Relaxed structures: Pt(001) on BaO(110) (rock salt structure)

The metal film is strained to fit the substrate, and the learned potential PET-MAD placed it. DFT then relaxed the substrate's upper half and the film's two nearest planes, with the rest of the film rigid.

The interface (25 Ba, 25 O and 56 Pt atoms), relaxed in r2SCAN+rVV10:
106
Lattice="0 5.5177 0 -19.5082 0 0 0 0 27.0345" pbc="T T F"
Ba -17.559 2.82 5.5
Ba -13.657 2.82 5.5
Ba -9.755 2.82 5.5
Ba -5.854 2.82 5.5
Ba -1.952 2.82 5.5
O -17.559 5.201 5.7
O -13.657 5.201 5.7
O -9.755 5.201 5.7
O -5.854 5.201 5.7
O -1.952 5.201 5.7
O -15.608 2.745 7.235
O -11.707 2.745 7.235
O -7.805 2.745 7.235
O -3.903 2.745 7.235
O -0.002 2.745 7.235
Ba -15.608 0.008 7.325
Ba -11.706 0.008 7.325
Ba -7.805 0.008 7.325
Ba -3.903 0.008 7.325
Ba -0.001 0.008 7.325
O -17.557 0 9.32
O -13.656 0 9.32
O -9.754 0 9.32
O -5.853 0 9.32
O -1.951 0 9.32
Ba -17.557 2.759 9.32
Ba -13.656 2.759 9.32
Ba -9.754 2.759 9.32
Ba -5.853 2.759 9.32
Ba -1.951 2.759 9.32
O -15.592 2.749 11.203
O -0.012 2.748 11.203
O -11.721 2.751 11.222
O -7.8 2.751 11.203
O -3.878 2.75 11.223
Ba -19.464 5.509 11.255
Ba -15.637 5.508 11.252
Ba -11.728 5.51 11.323
Ba -7.797 5.511 11.269
Ba -3.864 5.509 11.319
Ba -17.556 2.739 12.997
Ba -9.766 2.748 13.01
Ba -5.829 2.747 13.009
Ba -13.657 2.744 13.061
Ba -1.937 2.743 13.067
O -5.906 5.492 13.146
O -17.542 5.495 13.177
O -13.964 5.492 13.226
O -9.669 5.493 13.15
O -1.601 5.492 13.242
Pt -17.501 5.448 15.241
Pt -14.648 5.45 15.196
Pt -9.192 5.496 15.18
Pt -6.373 5.497 15.178
Pt -0.898 5.457 15.207
Pt -11.934 2.699 15.719
Pt -3.636 2.706 15.718
Pt -0.784 2.692 15.75
Pt -11.932 5.459 15.663
Pt -3.627 5.466 15.658
Pt -17.542 2.677 15.815
Pt -14.787 2.684 15.752
Pt -9.166 2.714 15.789
Pt -6.402 2.717 15.789
Pt -7.78 1.249 17.524
Pt -18.932 4.177 17.512
Pt -16.139 4.172 17.511
Pt -7.783 4.159 17.537
Pt -18.943 1.273 17.562
Pt -16.142 1.265 17.556
Pt -13.374 1.294 17.575
Pt -10.536 1.29 17.589
Pt -5.025 1.294 17.587
Pt -2.193 1.298 17.574
Pt -13.38 4.114 17.566
Pt -10.547 4.125 17.584
Pt -5.017 4.129 17.582
Pt -2.187 4.118 17.566
Pt -17.536 2.719 19.514
Pt -14.749 2.719 19.514
Pt -11.962 2.719 19.514
Pt -9.175 2.719 19.514
Pt -6.388 2.719 19.514
Pt -3.601 2.719 19.514
Pt -0.814 2.719 19.514
Pt -17.536 5.478 19.514
Pt -14.749 5.478 19.514
Pt -11.962 5.478 19.514
Pt -9.175 5.478 19.514
Pt -6.388 5.478 19.514
Pt -3.601 5.478 19.514
Pt -0.814 5.478 19.514
Pt -18.929 1.34 21.476
Pt -16.142 1.34 21.476
Pt -13.355 1.34 21.476
Pt -10.569 1.34 21.476
Pt -7.782 1.34 21.476
Pt -4.995 1.34 21.476
Pt -2.208 1.34 21.476
Pt -18.929 4.098 21.476
Pt -16.142 4.098 21.476
Pt -13.355 4.098 21.476
Pt -10.569 4.098 21.476
Pt -7.782 4.098 21.476
Pt -4.995 4.098 21.476
Pt -2.208 4.098 21.476

The substrate's slab alone (25 Ba and 25 O atoms), relaxed in r2SCAN+rVV10:
50
Lattice="0 5.5177 0 -19.5082 0 0 0 0 27.0345" pbc="T T F"
Ba -17.559 2.82 5.5
Ba -13.657 2.82 5.5
Ba -9.755 2.82 5.5
Ba -5.854 2.82 5.5
Ba -1.952 2.82 5.5
O -17.559 5.201 5.7
O -13.657 5.201 5.7
O -9.755 5.201 5.7
O -5.854 5.201 5.7
O -1.952 5.201 5.7
O -15.608 2.745 7.235
O -11.707 2.745 7.235
O -7.805 2.745 7.235
O -3.903 2.745 7.235
O -0.002 2.745 7.235
Ba -15.608 0.008 7.325
Ba -11.706 0.008 7.325
Ba -7.805 0.008 7.325
Ba -3.903 0.008 7.325
Ba -0.001 0.008 7.325
O -17.557 0 9.32
O -13.656 0 9.32
O -9.754 0 9.32
O -5.853 0 9.32
O -1.951 0 9.32
Ba -17.557 2.759 9.32
Ba -13.656 2.759 9.32
Ba -9.754 2.759 9.32
Ba -5.853 2.759 9.32
Ba -1.951 2.759 9.32
Ba -15.608 0.009 11.316
Ba -11.706 0.009 11.316
Ba -7.805 0.009 11.316
Ba -3.903 0.009 11.316
Ba -0.001 0.009 11.316
O -15.608 2.746 11.406
O -11.707 2.746 11.406
O -7.805 2.746 11.406
O -3.903 2.746 11.406
O -0.002 2.746 11.406
O -17.559 5.2 12.94
O -13.657 5.2 12.94
O -9.756 5.2 12.94
O -5.854 5.2 12.94
O -1.953 5.2 12.94
Ba -17.559 2.821 13.139
Ba -13.658 2.821 13.139
Ba -9.756 2.821 13.139
Ba -5.854 2.821 13.139
Ba -1.953 2.821 13.139

The strained film alone (56 Pt atoms), relaxed in r2SCAN+rVV10:
56
Lattice="0 5.5177 0 -19.5082 0 0 0 0 27.0345" pbc="T T F"
Pt -17.345 2.413 15.462
Pt -14.558 2.413 15.462
Pt -11.771 2.413 15.462
Pt -8.984 2.413 15.462
Pt -6.197 2.413 15.462
Pt -3.41 2.413 15.462
Pt -0.623 2.413 15.462
Pt -17.345 5.172 15.462
Pt -14.558 5.172 15.462
Pt -11.771 5.172 15.462
Pt -8.984 5.172 15.462
Pt -6.197 5.172 15.462
Pt -3.41 5.172 15.462
Pt -0.623 5.172 15.462
Pt -18.737 1.036 17.378
Pt -15.95 1.036 17.378
Pt -13.163 1.036 17.378
Pt -10.376 1.036 17.378
Pt -7.589 1.036 17.378
Pt -4.802 1.036 17.378
Pt -2.015 1.036 17.378
Pt -18.737 3.795 17.378
Pt -15.95 3.795 17.378
Pt -13.163 3.795 17.378
Pt -10.376 3.795 17.378
Pt -7.589 3.795 17.378
Pt -4.802 3.795 17.378
Pt -2.015 3.795 17.378
Pt -17.341 2.419 19.319
Pt -14.554 2.419 19.319
Pt -11.767 2.419 19.319
Pt -8.98 2.419 19.319
Pt -6.194 2.419 19.319
Pt -3.407 2.419 19.319
Pt -0.62 2.419 19.319
Pt -17.341 5.178 19.319
Pt -14.554 5.178 19.319
Pt -11.767 5.178 19.319
Pt -8.98 5.178 19.319
Pt -6.194 5.178 19.319
Pt -3.407 5.178 19.319
Pt -0.62 5.178 19.319
Pt -18.735 1.04 21.282
Pt -15.948 1.04 21.282
Pt -13.161 1.04 21.282
Pt -10.374 1.04 21.282
Pt -7.587 1.04 21.282
Pt -4.8 1.04 21.282
Pt -2.013 1.04 21.282
Pt -18.735 3.799 21.282
Pt -15.948 3.799 21.282
Pt -13.161 3.799 21.282
Pt -10.374 3.799 21.282
Pt -7.587 3.799 21.282
Pt -4.8 3.799 21.282
Pt -2.013 3.799 21.282
